Relaxed structures: Fm-3m Au(111) on P42/mnm MgH2(101)

13 cells of Au(111) on 4 of MgH2(101), with [4-1-3] along [1-2-1]; the film is strained by +2.5% and −1.6% in the plane and −0.7% along its normal. The learned potential PET-MAD placed the film on the substrate, for up to three pairs of terminations. DFT then relaxed up to 6 Å on each side of the interface, with the rest of the substrate held and the rest of the film rigid, and the same atoms of each slab alone.

The strained slab of Fm-3m Au(111) alone (Au65), relaxed in r2SCAN+rVV10:
65
Lattice="8.9351 5.3745 0 -8.9351 5.3745 0 0 0 23.04" pbc="T T F"
Au -0.525 0.667 6.817
Au 2.225 1.494 6.817
Au -2.591 2.731 6.815
Au 0.158 3.56 6.816
Au 2.909 4.384 6.815
Au -4.649 4.798 6.816
Au 5.66 5.211 6.814
Au -1.902 5.628 6.816
Au 0.847 6.453 6.813
Au 3.596 7.275 6.816
Au -3.961 7.694 6.814
Au -1.212 8.522 6.815
Au 1.537 9.347 6.816
Au -0.963 2.28 9.192
Au 1.787 3.107 9.193
Au -5.771 3.52 9.192
Au 4.537 3.934 9.192
Au -3.023 4.348 9.192
Au 7.286 4.76 9.192
Au -0.274 5.175 9.193
Au -7.834 5.587 9.193
Au 2.475 6 9.192
Au -5.085 6.415 9.192
Au 5.224 6.827 9.192
Au -2.336 7.242 9.193
Au 0.415 8.068 9.192
Au 0.661 1.834 11.53
Au 3.41 2.661 11.53
Au -4.15 3.074 11.53
Au -1.401 3.901 11.53
Au 1.348 4.728 11.53
Au -6.212 5.141 11.53
Au 4.098 5.555 11.53
Au -3.463 5.968 11.53
Au 6.847 6.381 11.53
Au -0.713 6.795 11.53
Au 2.036 7.622 11.53
Au -2.775 8.862 11.53
Au -0.026 9.689 11.53
Au -0.474 0.588 13.881
Au 2.275 1.415 13.881
Au -2.536 2.656 13.881
Au 0.213 3.482 13.881
Au 2.962 4.309 13.881
Au -4.598 4.723 13.881
Au 5.712 5.136 13.881
Au -1.849 5.55 13.881
Au 0.9 6.376 13.881
Au 3.65 7.203 13.881
Au -3.911 7.617 13.881
Au -1.162 8.444 13.881
Au 1.588 9.27 13.881
Au -0.922 2.233 16.288
Au 1.827 3.059 16.288
Au -5.734 3.473 16.288
Au 4.576 3.886 16.288
Au -2.984 4.3 16.288
Au 7.325 4.713 16.288
Au -0.235 5.127 16.288
Au -7.796 5.54 16.288
Au 2.514 5.954 16.288
Au -5.046 6.367 16.288
Au 5.263 6.78 16.288
Au -2.297 7.194 16.288
Au 0.452 8.021 16.288
